Relaxed structures: Pm-3m ScRh3(100) on Fm-3m ThGe(100)

5 cells of ScRh3(100) on 4 of ThGe(100), with [02-1] along [011]; the film is strained by −1.3% and −1.3% in the plane and +1.5% along its normal. The learned potential PET-MAD placed the film on the substrate, for up to three pairs of terminations. DFT then relaxed up to 6 Å on each side of the interface, with the rest of the substrate held and the rest of the film rigid, and the same atoms of each slab alone.

The interface (16 Ge, 45 Rh, 15 Sc and 16 Th atoms), relaxed in r2SCAN+rVV10:
92
Lattice="8.5902 0 0 0 8.5902 0 0 0 34.56" pbc="T T F"
Ge 0.007 0 6.747
Ge 4.302 0 6.747
Ge 0.007 4.295 6.747
Ge 4.302 4.295 6.747
Th 2.153 2.148 6.915
Th 6.448 2.148 6.915
Th 2.153 6.444 6.915
Th 6.448 6.444 6.915
Ge 2.146 2.153 9.847
Ge 6.441 2.153 9.847
Ge 2.146 6.448 9.847
Ge 6.441 6.448 9.847
Th 0.002 0.004 9.866
Th 4.297 0.004 9.866
Th 0.002 4.299 9.866
Th 4.297 4.299 9.866
Ge 4.28 0.016 12.847
Th 6.469 2.138 12.868
Th 2.105 2.151 12.86
Ge 4.291 4.255 12.869
Ge 8.584 4.318 12.864
Th 2.17 6.427 12.861
Th 6.4 6.434 12.879
Ge 0.003 8.559 12.866
Th 4.35 0.316 15.813
Th 4.217 3.879 15.882
Th 8.576 4.631 15.874
Th 8.481 8.219 15.856
Ge 1.738 2.02 16.025
Ge 5.972 6.286 16.044
Ge 6.839 2.25 16.309
Ge 2.532 6.523 16.297
Rh 1.939 8.553 17.708
Rh 6.208 4.221 17.84
Rh 0.221 3.141 17.945
Rh 4.538 7.478 17.9
Rh 7.822 0.695 18.065
Rh 5.24 1.61 18.053
Rh 2.782 2.488 18.144
Rh 3.541 5.068 18.105
Rh 1.027 5.913 18.087
Rh 7.125 6.713 18.14
Rh 3.611 0.719 19.991
Sc 1.042 1.542 20.044
Rh 7.043 2.445 19.989
Rh 1.886 4.14 20.012
Sc 7.885 4.939 20.022
Rh 5.347 5.854 20.002
Sc 2.744 6.78 20.042
Rh 0.163 7.588 20.031
Sc 4.535 3.323 20.061
Sc 6.15 8.446 20.05
Rh 7.909 0.717 21.992
Rh 5.322 1.573 21.979
Rh 2.748 2.442 21.97
Rh 0.167 3.284 21.986
Rh 6.191 4.157 21.983
Rh 3.612 5.016 21.98
Rh 1.035 5.854 21.977
Rh 7.058 6.723 21.965
Rh 4.467 7.583 21.998
Rh 1.895 8.445 22.004
Sc 1.031 1.573 23.933
Sc 4.467 3.291 23.933
Sc 7.903 5.009 23.933
Sc 2.749 6.727 23.933
Sc 6.185 8.445 23.933
Rh 3.608 0.712 23.95
Rh 7.044 2.43 23.95
Rh 1.89 4.148 23.95
Rh 5.326 5.866 23.95
Rh 0.172 7.584 23.95
Rh 7.906 0.711 25.903
Rh 5.328 1.571 25.903
Rh 2.752 2.429 25.903
Rh 0.173 3.288 25.903
Rh 6.188 4.147 25.903
Rh 3.61 5.007 25.903
Rh 1.034 5.865 25.903
Rh 7.046 6.725 25.903
Rh 4.47 7.583 25.903
Rh 1.891 8.443 25.903
Rh 3.613 0.712 27.824
Sc 1.036 1.57 27.848
Rh 7.049 2.43 27.824
Sc 4.473 3.288 27.848
Rh 1.895 4.148 27.824
Sc 7.909 5.006 27.848
Rh 5.331 5.866 27.824
Sc 2.755 6.724 27.848
Rh 0.177 7.584 27.824
Sc 6.191 8.442 27.848

The strained slab of Pm-3m ScRh3(100) alone (45 Rh and 15 Sc atoms), relaxed in r2SCAN+rVV10:
60
Lattice="8.5902 0 0 0 8.5902 0 0 0 23.04" pbc="T T F"
Rh 7.881 0.701 6.653
Rh 5.304 1.56 6.653
Rh 2.727 2.419 6.653
Rh 0.15 3.278 6.653
Rh 6.163 4.137 6.653
Rh 3.586 4.996 6.653
Rh 1.009 5.855 6.652
Rh 7.022 6.714 6.653
Rh 4.445 7.573 6.653
Rh 1.868 8.432 6.653
Sc 1.009 1.56 8.545
Sc 4.445 3.278 8.545
Sc 7.881 4.996 8.545
Sc 2.727 6.714 8.545
Sc 6.163 8.432 8.545
Rh 3.586 0.701 8.587
Rh 7.022 2.419 8.587
Rh 1.868 4.137 8.587
Rh 5.304 5.855 8.587
Rh 0.15 7.573 8.587
Rh 7.881 0.701 10.509
Rh 5.304 1.56 10.509
Rh 2.727 2.419 10.509
Rh 0.15 3.278 10.509
Rh 6.163 4.137 10.509
Rh 3.586 4.996 10.509
Rh 1.009 5.855 10.509
Rh 7.022 6.714 10.509
Rh 4.445 7.573 10.509
Rh 1.868 8.432 10.509
Rh 3.585 0.701 12.479
Sc 1.008 1.561 12.462
Rh 7.021 2.419 12.479
Sc 4.444 3.28 12.462
Rh 1.867 4.137 12.479
Sc 7.88 4.998 12.462
Rh 5.303 5.855 12.479
Sc 2.726 6.716 12.462
Rh 0.149 7.573 12.479
Sc 6.162 8.434 12.462
Rh 7.884 0.7 14.432
Rh 5.305 1.559 14.432
Rh 2.729 2.418 14.432
Rh 0.151 3.277 14.432
Rh 6.166 4.136 14.432
Rh 3.587 4.995 14.432
Rh 1.011 5.854 14.432
Rh 7.023 6.713 14.432
Rh 4.447 7.572 14.432
Rh 1.869 8.431 14.432
Rh 3.59 0.701 16.353
Sc 1.014 1.559 16.377
Rh 7.026 2.419 16.353
Sc 4.45 3.277 16.377
Rh 1.872 4.137 16.353
Sc 7.886 4.995 16.377
Rh 5.308 5.855 16.353
Sc 2.732 6.713 16.377
Rh 0.154 7.573 16.353
Sc 6.168 8.431 16.377

The interface (16 Ge, 45 Rh, 15 Sc and 16 Th atoms), relaxed in r2SCAN+rVV10:
92
Lattice="8.5902 0 0 0 8.5902 0 0 0 34.56" pbc="T T F"
Ge 0.007 0 6.567
Ge 4.302 0 6.567
Ge 0.007 4.295 6.567
Ge 4.302 4.295 6.567
Th 2.153 2.148 6.736
Th 6.448 2.148 6.736
Th 2.153 6.444 6.736
Th 6.448 6.444 6.736
Th 0.002 0.004 9.686
Th 4.297 0.004 9.686
Ge 2.146 2.153 9.668
Ge 6.441 2.153 9.668
Th 0.002 4.299 9.686
Th 4.297 4.299 9.686
Ge 2.146 6.448 9.668
Ge 6.441 6.448 9.668
Th 2.162 2.138 12.639
Th 6.454 2.14 12.71
Ge 0 4.282 12.69
Ge 4.304 4.3 12.693
Th 2.159 6.435 12.709
Th 6.456 6.434 12.732
Ge 0.016 8.569 12.69
Ge 4.321 8.584 12.691
Ge 2.16 2.131 15.538
Th 4.31 0.054 15.662
Th 0.018 4.201 15.655
Th 4.261 4.253 15.666
Th 0.117 8.552 15.655
Ge 6.46 6.423 15.771
Ge 6.495 2.094 16.264
Ge 2.193 6.395 16.267
Rh 4.784 1.213 18.123
Rh 8.257 2.907 18.103
Rh 3.07 4.623 18.116
Rh 1.369 8.092 18.117
Rh 6.538 6.352 18.183
Sc 2.228 2.046 18.284
Sc 3.97 7.094 18.449
Sc 7.261 0.33 18.47
Sc 5.786 3.799 18.463
Sc 0.499 5.61 18.483
Rh 3.097 0.358 20.195
Rh 0.536 1.191 20.202
Rh 3.927 2.923 20.193
Rh 1.366 3.747 20.199
Rh 6.528 2.058 20.285
Rh 7.414 4.635 20.273
Rh 4.816 5.469 20.264
Rh 2.238 6.354 20.284
Rh 8.24 7.241 20.275
Rh 5.64 8.061 20.268
Sc 7.388 0.344 22.216
Rh 4.798 1.196 22.212
Sc 2.235 2.055 22.196
Rh 8.257 2.914 22.214
Sc 5.663 3.768 22.215
Rh 3.093 4.621 22.211
Sc 0.523 5.488 22.214
Rh 6.529 6.35 22.227
Sc 3.946 7.213 22.216
Rh 1.374 8.079 22.214
Rh 3.092 0.338 24.172
Rh 0.515 1.196 24.172
Rh 6.528 2.056 24.172
Rh 3.951 2.913 24.172
Rh 1.374 3.774 24.172
Rh 7.387 4.632 24.172
Rh 4.81 5.492 24.172
Rh 2.233 6.35 24.172
Rh 8.246 7.21 24.172
Rh 5.669 8.068 24.172
Sc 7.388 0.341 26.115
Rh 4.809 1.197 26.139
Sc 2.234 2.059 26.115
Rh 8.246 2.915 26.139
Sc 5.67 3.777 26.115
Rh 3.091 4.633 26.139
Sc 0.516 5.495 26.115
Rh 6.527 6.351 26.139
Sc 3.952 7.213 26.115
Rh 1.373 8.069 26.139
Rh 3.092 0.337 28.003
Rh 0.518 1.191 28.003
Rh 6.528 2.055 28.003
Rh 3.954 2.909 28.003
Rh 1.374 3.773 28.003
Rh 7.391 4.627 28.003
Rh 4.81 5.491 28.003
Rh 2.236 6.345 28.003
Rh 8.246 7.209 28.003
Rh 5.673 8.063 28.003

The strained slab of Pm-3m ScRh3(100) alone (45 Rh and 15 Sc atoms), relaxed in r2SCAN+rVV10:
60
Lattice="8.5902 0 0 0 8.5902 0 0 0 23.04" pbc="T T F"
Sc 7.414 0.305 6.616
Sc 2.261 2.023 6.616
Sc 5.697 3.741 6.615
Sc 0.541 5.459 6.616
Sc 3.978 7.178 6.615
Rh 4.838 1.164 6.748
Rh 8.273 2.882 6.748
Rh 3.119 4.601 6.748
Rh 6.555 6.319 6.748
Rh 1.401 8.037 6.748
Rh 3.119 0.305 8.621
Rh 0.542 1.164 8.621
Rh 6.555 2.023 8.621
Rh 3.978 2.882 8.621
Rh 1.401 3.741 8.621
Rh 7.414 4.6 8.621
Rh 4.837 5.459 8.621
Rh 2.26 6.318 8.621
Rh 8.273 7.177 8.621
Rh 5.696 8.036 8.621
Sc 7.414 0.305 10.571
Rh 4.837 1.164 10.61
Sc 2.26 2.023 10.571
Rh 8.273 2.882 10.61
Sc 5.696 3.741 10.571
Rh 3.119 4.6 10.61
Sc 0.542 5.459 10.571
Rh 6.555 6.318 10.61
Sc 3.978 7.177 10.571
Rh 1.401 8.036 10.61
Rh 3.119 0.306 12.547
Rh 0.542 1.164 12.546
Rh 6.555 2.024 12.547
Rh 3.978 2.882 12.546
Rh 1.401 3.742 12.547
Rh 7.414 4.6 12.546
Rh 4.837 5.46 12.547
Rh 2.26 6.318 12.546
Rh 8.273 7.178 12.547
Rh 5.696 8.036 12.546
Sc 7.415 0.309 14.489
Rh 4.836 1.166 14.513
Sc 2.261 2.027 14.489
Rh 8.273 2.884 14.513
Sc 5.697 3.745 14.489
Rh 3.118 4.602 14.513
Sc 0.543 5.463 14.489
Rh 6.554 6.32 14.513
Sc 3.979 7.181 14.489
Rh 1.4 8.038 14.513
Rh 3.119 0.305 16.377
Rh 0.545 1.159 16.377
Rh 6.555 2.023 16.377
Rh 3.981 2.877 16.377
Rh 1.401 3.741 16.377
Rh 7.417 4.595 16.377
Rh 4.837 5.459 16.377
Rh 2.263 6.313 16.377
Rh 8.273 7.177 16.377
Rh 5.699 8.031 16.377
